Relaxed crystal structures

RbSc(SeO4)2 (P-3), relaxed in r2SCAN:
{"group": "P-3", "cell": {"a": 5.199, "c": 8.459}, "sites": [["Rb", "1a", 0, 0, 0], ["Sc", "1b", 0, 0, 0.5], ["Se", "2d", "1/3", "2/3", 0.285], ["O", "2d", "1/3", "2/3", 0.0941], ["O", "6g", 0.0614, 0.347, 0.3513]]}

CsAlMo2O8 (P-3), relaxed in r2SCAN:
{"group": "P-3", "cell": {"a": 5.462, "c": 8.228}, "sites": [["Cs", "1a", 0, 0, 0], ["Al", "1b", 0, 0, 0.5], ["Mo", "2d", "1/3", "2/3", 0.3013], ["O", "2d", "1/3", "2/3", 0.0916], ["O", "6g", 0.0939, 0.3159, 0.3659]]}

Rb2ZrCl6 (Fm-3m), relaxed in r2SCAN:
{"group": "Fm-3m", "cell": {"a": 10.216}, "sites": [["Rb", "8c", 0.25, 0.25, 0.25], ["Zr", "4a", 0, 0, 0], ["Cl", "24e", 0.242, 0, 0]]}
